Relaxed structures: amorphous Hf80Lu20 oxynitride with 50% N

A learned potential made each cell by melting and quenching, and DFT then relaxed it at 0 K.

A cell of the glass, with its volume free (Hf32Lu8N30O31), relaxed in r2SCAN+rVV10:
101
Lattice="10.9399 0 0 0 10.9399 0 0 0 10.9399" pbc="T T T"
O 9.035 6.68 0.022
O 5.918 0.646 0.252
Lu 2.304 7.767 0.258
N 3.114 0.966 0.437
O 4.174 8.779 0.398
N 3.125 3.68 0.75
Hf 7.462 2.003 0.785
O 0.277 3.238 0.775
Lu 10.29 10.615 1.014
O 8.519 3.8 1.09
Hf 4.724 5.033 1.291
N 0.929 6.004 1.323
O 0.789 8.922 1.346
O 6.584 5.898 1.382
Hf 10.275 7.373 1.536
Lu 4.208 10.512 1.472
Hf 1.732 1.959 1.56
N 5.81 3.007 1.706
Lu 7.17 9.888 1.756
N 8.452 0.764 2.047
Hf 10.303 4.384 2.204
O 8.93 8.837 2.245
O 3.581 6.684 2.304
N 0.728 0.463 2.485
N 9.214 6.079 2.846
O 5.498 0.465 2.958
Lu 7.354 4.567 3.021
O 6.151 8.462 3.159
O 2.996 1.902 3.252
Hf 1.79 6.181 3.28
O 3.469 9.646 3.336
Hf 4.921 2.563 3.395
Hf 1.436 9.695 3.421
N 4.869 4.675 3.539
O 0.904 4.393 3.585
N 9.341 3.329 3.715
Hf 8.008 7.511 3.771
N 0.612 7.76 3.751
Hf 4.84 6.818 3.96
Hf 8.354 1.541 4.059
O 6.719 2.764 4.478
Hf 5.317 10.012 4.462
N 6.731 6.092 4.733
O 7.202 10.642 4.745
O 3.098 6.44 4.933
Hf 2.598 1.294 5.155
Hf 10.716 3.864 5.281
N 1.422 10.528 5.272
N 8.561 8.27 5.506
O 4.99 8.34 5.571
Hf 5.626 4.304 5.69
N 9.3 1.108 5.801
Lu 10.729 7.798 5.806
O 4.348 0.165 5.862
N 1.099 2.483 5.885
N 4.036 2.854 5.878
N 0.696 5.557 6.365
Hf 8.31 10.166 6.449
Hf 0.166 0.614 6.675
O 9.363 4.083 6.741
Lu 6.525 7.396 6.841
O 4.912 5.78 6.854
Hf 2.59 6.332 6.913
O 1.695 8.155 7.016
O 10.324 9.703 7.207
Hf 5.121 1.624 7.336
N 6.37 3.48 7.424
Lu 3.379 9.622 7.351
N 7.055 0.825 7.453
N 2.233 0.892 7.626
Hf 2.302 3.064 7.577
Hf 8.283 2.498 7.705
O 9.686 7.157 8.02
N 7.402 9.147 8.018
O 10.278 1.73 8.191
Hf 10.451 5.308 8.21
O 4.524 7.994 8.225
N 2.935 4.905 8.306
Hf 4.972 4.615 8.692
O 4.756 10.878 8.695
Hf 0.449 8.452 8.759
N 4.057 2.63 8.864
O 0.845 3.671 9.061
O 6.828 6.509 9.153
N 9.042 4.161 9.283
Hf 6.737 10.77 9.29
N 0.979 6.594 9.472
N 2.092 9.395 9.465
Hf 2.234 0.411 9.614
Hf 8.364 8.105 9.565
N 8.272 1.456 9.915
Hf 10.159 2.536 10.004
Hf 5.232 7.714 10.032
O 9.999 9.14 10.152
Hf 2.038 4.922 10.308
N 5.958 4.019 10.4
N 3.951 6.128 10.494
O 0.53 0.947 10.588
Hf 7.702 5.105 10.569
N 6.923 9.048 10.687
Hf 4.56 2.417 10.853

A cell of the glass, with its volume free (Hf31Lu8N30O29), relaxed in r2SCAN+rVV10:
98
Lattice="11.0305 0 0 0 11.0305 0 0 0 11.0305" pbc="T T T"
N 6.593 1.41 0.297
O 2.338 7.818 0.469
O 10.589 8.259 0.61
N 0.198 5.147 0.673
O 1.398 10.471 0.651
O 9.35 10.66 0.726
O 3.72 1.777 0.922
O 5.083 7.013 0.984
O 1.19 2.305 1.142
N 8.248 6.93 1.079
Hf 1.939 5.879 1.272
O 4.231 9.73 1.253
O 9.511 2.322 1.485
Hf 5.224 0.484 1.555
N 6.623 4.459 1.574
Hf 8.915 8.964 1.65
Hf 7.498 2.56 1.686
N 3.249 4.358 1.889
O 6.953 9.703 1.937
Lu 10.926 0.588 2.061
Hf 2.227 8.824 2.248
Hf 5.425 8.387 2.359
Hf 2.646 2.46 2.707
Hf 7.799 5.832 2.725
O 1.289 7.102 2.835
N 6.464 1.384 2.981
O 3.825 0.818 3.324
Lu 4.998 4.837 3.256
N 9.542 9.891 3.359
N 3.682 8.383 3.535
O 1.379 10.162 3.493
O 0.96 1.756 3.612
N 6.319 6.859 3.659
Lu 7.461 10.663 3.953
O 9.141 6.355 4.084
O 3.772 3.287 4.355
O 5.727 9.542 4.473
N 7.254 4.227 4.56
O 0.981 4.425 4.74
Lu 3.293 10.283 4.794
Lu 5.21 1.704 4.914
O 4.012 5.905 4.854
Hf 10.957 9.958 4.949
Lu 0.046 6.389 4.981
Hf 5.002 7.659 5.192
Lu 0.127 2.571 5.394
N 7.241 0.968 5.705
Hf 2.731 4.692 5.734
Hf 7.765 5.978 5.723
N 10.258 0.484 6.045
N -0.001 8.311 6.074
Hf 7.579 3 6.158
O 1.698 10.219 6.258
O 4.083 0.576 6.391
O 3.823 8.798 6.485
O 9.542 3.234 6.643
O 1.777 2.301 6.726
N 9.597 6.117 6.714
N 1.812 6.252 6.737
N 6.094 6.782 6.714
O 5.475 2.887 6.87
Hf 8.458 0.013 6.978
Hf 1.849 8.223 7.125
N 8.131 9.032 7.156
N 7.424 4.566 7.467
N 3.445 4.354 7.629
Lu 0.737 0.525 7.688
Hf 3.601 2.24 7.78
Hf 9.791 7.941 7.79
Hf 5.446 4.991 7.925
Hf 9.341 4.7 8.141
Hf 4.12 10.16 8.155
Hf 6.781 7.917 8.368
N 8.272 1.155 8.65
Hf 1.757 5.352 8.735
O 2.582 0.445 8.81
O 4.984 0.99 8.83
N 10.639 9.881 8.851
O 0.195 4.143 8.964
N 2.715 8.761 8.968
N 0.375 7.104 9.138
N 8.479 6.926 9.25
N 5.427 9.155 9.274
Hf 6.543 1.983 9.429
N 5.648 6.455 9.4
O 2.841 2.837 9.706
N 5.739 3.878 9.789
Hf 9.612 0.26 9.909
N 0.115 1.531 9.89
Hf 0.968 8.827 10.145
N 8.823 4.395 10.331
Hf 4.211 7.661 10.274
N 3.015 5.617 10.363
Hf 2.008 1.172 10.67
Hf 7.026 5.498 10.682
Hf 9.903 6.517 10.787
Hf 4.001 3.895 10.943
Hf 10.549 3.384 10.965

A cell of the glass, with its volume free (Hf32Lu8N30O31), relaxed in r2SCAN+rVV10:
101
Lattice="10.8569 0 0 0 10.8569 0 0 0 10.8569" pbc="T T T"
O 10.695 0.412 0.206
Hf 7.173 6.549 0.157
Hf 10.321 7.241 0.266
Hf 5.157 9.056 0.308
Lu 8.683 10.144 0.263
N 4.836 3.093 0.471
Hf 6.137 1.28 0.687
Hf 1.069 4.53 0.668
N 5.421 7.099 0.983
N 8.6 8.017 1.109
Hf 3.033 2.214 1.151
N 3.218 8.708 1.183
Hf 1.459 9.897 1.208
Hf 9.709 1.946 1.266
N 6.582 10.217 1.309
O 7.343 4.964 1.502
N 2.49 5.875 1.586
N 10.474 5.655 1.681
N 0.98 2.756 1.857
O 0.37 8.162 1.944
O 3.985 0.638 2.025
Hf 5.51 4.047 2.126
N 9.225 0.214 2.396
Hf 3.961 7.053 2.438
N 6.239 2.248 2.82
O 8.914 2.942 2.856
Hf 8.984 5.006 2.978
N 3.616 3.189 3.094
Hf 9.499 8.46 3.073
N 1.12 10.289 3.228
Hf 1.094 6.398 3.309
Lu 7.183 10.459 3.331
N 5.289 5.651 3.717
Hf 4.4 1.351 3.827
Hf 1.513 3.493 3.761
N 8.35 6.887 3.854
O 2.675 7.761 3.86
O 5.939 8.708 4.01
Hf 10.504 0.493 4.116
N 10.781 4.861 4.187
Hf 7.523 2.516 4.475
O 0.086 7.765 4.464
O 8.89 9.755 4.581
N 2.417 5.213 4.848
Hf 6.504 6.941 4.825
Hf 1.736 9.215 4.908
N 6.078 0.673 4.979
N 0.886 2.06 4.993
O 8.393 4.309 4.984
O 3.414 10.475 4.997
Hf 4.246 4.433 5.093
O 9.011 1.483 5.374
O 3.815 2.326 5.638
Lu 9.616 6.504 5.705
Hf 5.189 9.671 5.683
O 6.216 3.339 5.837
O 0.176 10.339 5.887
Lu 10.204 3.305 6.155
O 4.912 7.817 6.405
Hf 2.109 1.685 6.693
N 7.455 6.522 6.699
O 1.795 8.07 6.744
O 7.089 9.32 6.709
Hf 8.869 10.543 6.703
Lu 2.202 5.985 6.929
Hf 5.441 1.793 7.025
N 4.614 5.186 6.979
O 9.704 8.308 6.977
O 0.071 5.479 7.135
Hf 6.779 4.698 7.401
O 4.79 10.643 7.431
N 7.297 0.952 7.507
O 1.094 3.079 7.651
N 8.699 3.913 7.852
N 1.727 0.205 8.036
O 9.902 1.318 7.984
Lu 0.532 9.22 8.072
O 3.708 2.034 8.195
Hf 8.185 7.785 8.223
Hf 4.943 7.083 8.318
O 6.165 3.009 8.548
Hf 6.581 10.192 8.604
Hf 8.259 2.149 8.819
N 8.711 9.825 8.83
Hf 10.121 4.916 8.908
O 3.287 6.012 9.05
Hf 3.46 10.699 9.092
Lu 4.234 3.92 9.315
O 6.123 5.557 9.274
N 3.787 8.636 9.302
Lu 0.796 1.678 9.482
N 6.496 8.213 9.465
N 8.972 6.444 9.617
N 5.299 0.186 10.013
O 0.826 5.896 9.993
O 2.304 3.32 10.339
O 10.33 3.384 10.329
N 0.879 8.614 10.263
Hf 2.529 7.404 10.447
O 2.409 0.572 10.781
N 8.041 1.615 10.848

A cell of the glass, with its volume free (Hf31Lu8N30O29), relaxed in r2SCAN+rVV10:
98
Lattice="10.9669 0 0 0 10.9669 0 0 0 10.9669" pbc="T T T"
Hf 9.206 7.058 0.019
O 9.908 2.084 0.104
N 1.334 3.467 0.114
Hf 4.367 8.834 0.178
Hf 7.302 4.162 0.514
Hf 1.542 6.969 0.508
O 1.322 0.256 0.603
Lu 5.238 1.199 0.8
O 4.146 3.236 0.893
Lu 7.426 9.571 0.891
Lu 10.359 3.967 1.001
Lu 10.28 0.242 1.241
Hf 2.343 2.13 1.222
N 5.855 5.173 1.437
N 2.696 8.456 1.405
N 3.076 5.794 1.693
N 8.339 7.736 1.729
N 0.072 6.134 1.827
O 5.398 8.169 1.847
O 3.49 0.559 2.273
N 8.441 3.504 2.352
O 8.563 0.072 2.571
O 6.145 10.931 2.608
Hf 4.556 4.084 2.716
N 10.779 9.367 2.679
Lu 1.871 10.062 2.659
Lu 6.719 6.65 2.889
N 0.383 1.113 3.03
Hf 3.75 7.464 2.999
N 2.588 3.273 3.118
Hf 1.609 5.165 3.084
Hf 9.936 7.576 3.071
Hf 7.509 1.869 3.401
N 5.524 2.409 3.445
O 4.982 5.641 4.035
Hf 4.299 0.843 4.058
N 8.435 6.23 4.085
Hf 7.005 9.884 4.126
Hf 9.116 4.373 4.236
N 3.131 8.989 4.215
N 0.183 4.155 4.276
Hf 10.032 10.701 4.259
Hf 1.15 2.308 4.389
O 8.779 8.869 4.537
N 2.418 6.287 4.599
O 5.977 8.111 4.558
N 8.051 0.433 4.999
O 10.792 7.171 5.047
O 7.995 2.977 5.103
O 5.406 10.607 5.239
N 2.711 1.183 5.381
O 0.559 9.876 5.387
Hf 1.637 8.177 5.496
N 10.602 1.383 5.882
Hf 4.085 5.356 5.905
Hf 8.851 7.144 5.938
Hf 4.697 8.83 6.055
Lu 0.72 5.279 6.236
O 9.527 5.17 6.306
Hf 8.667 1.578 6.541
O 5.264 3.935 6.731
O 2.558 4.209 6.69
Hf 1.098 0.318 6.849
O 2.842 9.213 6.927
Lu 3.631 2.286 7.044
N 4.415 6.896 7.12
O 1.413 7.056 7.239
O 9.512 8.405 7.292
O 7.723 6.241 7.559
N 6.011 9.001 7.625
N 5.411 1.394 8
N 8.309 0.197 8.18
N 8.199 3.031 8.174
N 1.965 1.71 8.309
O 0.118 4.452 8.285
Hf 9.087 4.807 8.336
Hf 2.915 7.514 8.433
Hf 5.993 3.278 8.518
N 0.38 10.428 8.581
Hf 6.291 10.699 8.641
Hf 6.436 7.29 8.69
Hf 9.55 9.537 8.863
Hf 1.836 3.765 9.167
O 3.96 3.771 9.205
O 2.971 9.216 9.643
Hf 2.02 0.083 9.71
O 6.22 5.031 9.719
Hf 8.53 1.616 9.785
N 2.429 5.99 9.836
N 7.922 8.147 9.848
O 4.81 7.222 10.038
O 10.902 7.93 10.433
N 9.01 5.03 10.52
N 6.826 2.331 10.627
N 5.72 10.289 10.642
O 3.45 1.162 10.673
O 8.873 10.626 10.68
Hf 4.26 5.161 10.756

A cell of the glass, with its volume free (Hf31Lu7N29O29), relaxed in r2SCAN+rVV10:
96
Lattice="10.8027 0 0 0 10.8027 0 0 0 10.8027" pbc="T T T"
N 6.258 5.734 0.003
O 0.692 4.883 0.092
O 5.112 8.208 0.132
Hf 4.503 1.593 0.187
O 2.635 7.508 0.172
N 6.363 2.4 0.357
O 3.965 10.436 0.503
Hf 2.377 3.92 0.766
Hf 4.536 6.326 0.938
Hf 7.776 1.065 1.03
Hf 9.94 3.985 1.147
Hf 7.016 4.251 1.139
N 0.503 8.904 1.412
N 3.828 2.76 1.84
Hf 9.416 7.217 1.854
Hf 5.118 9.448 1.884
N 7.209 8.041 1.96
O 9.196 10.467 1.997
N 8.813 2.496 2.12
N 8.683 5.308 2.056
O 0.933 3.303 2.238
Hf 1.843 7.475 2.194
N 6.491 0.186 2.319
O 2.92 5.359 2.262
N 3.949 7.893 2.704
Lu 2.3 1.467 2.775
N 5.78 5.262 2.767
N 0.367 6.186 2.963
Hf 0.01 9.822 3.164
Hf 7.749 9.46 3.327
N 3.891 0.055 3.388
Hf 4.419 3.854 3.502
N 9.433 8.349 3.714
N 0.536 0.854 4.028
Hf 9.432 2.088 3.983
Hf 1.36 4.62 3.965
N 1.482 8.56 4.004
Hf 5.15 6.884 4.128
O 5.871 9.23 4.144
Hf 5.67 0.642 4.201
Lu 7.971 5.397 4.197
O 2.662 2.895 4.36
O 5.625 2.634 4.478
Hf 3.298 9.257 4.528
N 8.23 0.509 4.736
O 8.161 3.435 4.791
O 3.825 5.384 4.839
Hf 10.742 7.335 4.979
N 0.129 3.387 5.211
O 6.741 6.767 5.356
O 1.274 5.86 5.635
O 9.442 5.922 5.636
Hf 1.293 1.763 5.773
N 4.232 7.929 5.771
O 2.618 10.427 6.093
O 5.586 0.632 6.297
Lu 7.001 2.543 6.359
Hf 9.134 10.537 6.439
N 10.389 8.715 6.461
Hf 3.24 6.382 6.695
Hf 10.538 4.665 6.912
Hf 6.051 7.741 7.1
N 0.228 0.642 7.168
N 7.768 9.256 7.187
O 2.793 2.134 7.286
Hf 1.181 9.578 7.446
Hf 3.954 0.481 7.504
O 8.634 3.94 7.498
O 8.186 1.222 7.73
O 5.812 3.455 7.786
N 4.895 6.027 7.759
O 2.11 5.03 7.894
O 10.452 6.273 8.19
O 2.397 7.877 8.156
Hf 9.26 7.899 8.23
O 0.219 3.165 8.308
O 4.968 9.296 8.271
Lu 3.831 3.88 8.518
N 7.39 7.11 8.615
Lu 6.781 10.633 8.614
Lu 6.968 5.002 8.768
N 2.449 10.543 8.91
O 5.028 1.118 9.044
Hf 9.233 2.543 8.992
O 10.707 9.182 9.042
Hf 1.26 1.491 9.087
Lu 1.395 6.302 9.472
Hf 3.498 8.959 9.694
N 2.773 2.501 10.119
N 10.344 1.144 10.217
N 8.591 3.873 10.373
O 3.514 5.146 10.401
N 7.778 10.078 10.435
Hf 7.206 7.81 10.608
N 9.27 7.685 10.662
Hf 9.922 9.829 10.797

A cell of the glass, with its volume free (Hf32Lu8N30O31), relaxed in r2SCAN+rVV10:
101
Lattice="11.0139 0 0 0 11.0139 0 0 0 11.0139" pbc="T T T"
Hf 8.976 4.436 0.097
Hf 8.005 0.324 0.249
Lu 1.025 5.935 0.239
N 6.197 9.607 0.229
N 9.809 10.256 0.17
O 3.932 1.861 0.459
Hf 5.78 2.939 0.696
O 2.972 7.179 0.722
O 2.154 4.31 0.818
N 1.227 0.668 1.236
N 0.495 8.434 1.176
O 7.618 5.326 1.456
O 10.287 5.458 1.481
O 8.851 8.059 1.53
Hf 3.275 0.388 1.623
Lu 3.815 5.32 1.792
O 10.389 2.812 1.93
O 7.423 2.747 2.105
Hf 9.916 9.755 2.239
N 7.974 10.734 2.216
Hf 6.054 9.959 2.25
Hf 2.132 8.186 2.463
O 5.244 0.758 2.614
N 4.883 3.635 2.554
Hf 7.82 6.902 2.731
N 3.835 9.374 2.745
O 5.768 6.205 2.933
Hf 6.658 4.302 3.179
Lu 0.709 1.674 3.267
Hf 10.33 4.465 3.262
O 2.766 0.986 3.496
N 2.942 6.606 3.508
N 6.667 8.462 3.606
Lu 8.254 1.37 3.664
N 10.153 0.18 3.754
O 1.163 3.8 3.925
O 1.307 9.367 3.936
O 0.296 6.141 4.005
Lu 4.469 2.256 4.136
Hf 4.757 7.571 4.14
N 8.54 5.582 4.158
O 9.464 8.607 4.372
N 9.51 3.004 4.763
Hf 2.067 5.389 4.943
Hf 3.136 10.301 4.858
N 6.356 3.538 5.085
O 7.136 0.18 5.246
Hf 7.676 9.254 5.17
Hf 0.027 10.18 5.351
Hf 10.315 6.965 5.532
O 0.972 1.044 5.581
O 3.334 3.753 5.587
N 4.775 9.253 5.585
N 3.985 0.88 5.853
N 4.53 6.457 5.859
Hf 8.181 4.351 5.95
Hf 10.29 2.082 6.376
Hf 5.088 4.613 6.448
O 1.916 9.682 6.418
N 1.13 6.404 6.532
Hf 5.597 0.11 6.678
O 9.749 0.12 6.712
O 10.554 8.667 6.746
Lu 2.476 2.142 6.892
N 9.4 5.816 6.886
N 7.226 8.363 6.92
O 0.645 3.295 7.138
Hf 5.064 7.955 7.226
N 6.819 5.206 7.446
O 8.792 2.932 7.478
Hf 1.505 8.116 7.652
O 5.827 1.765 7.855
Hf 8.124 6.774 8.139
O 4.255 4.532 8.292
Lu 11.01 4.974 8.267
O 3.36 7.908 8.416
N 5.08 10.074 8.419
Hf 9.925 10.266 8.576
Hf 7.47 2.157 8.935
N 8.074 0.074 9.025
N 3.058 2.067 8.956
O 8.734 8.544 9.168
O 1.803 5.417 9.338
N 6.044 7.322 9.261
Hf 6.833 9.406 9.288
N 0.259 0.563 9.405
Hf 5.827 5.248 9.394
N 0.446 8.609 9.367
Hf 4.452 0.787 9.631
N 9.463 6.069 9.845
Hf 3.023 3.871 9.937
N 7.215 3.909 10.104
O 10.89 3.778 10.221
Lu 4.212 8.343 10.38
N 6.256 1.36 10.505
Hf 1.028 10.132 10.733
O 8.949 2.101 10.766
Hf 9.87 7.956 10.757
O 3.182 10.29 10.756
N 4.685 4.574 10.93
Hf 10.949 1.922 10.99
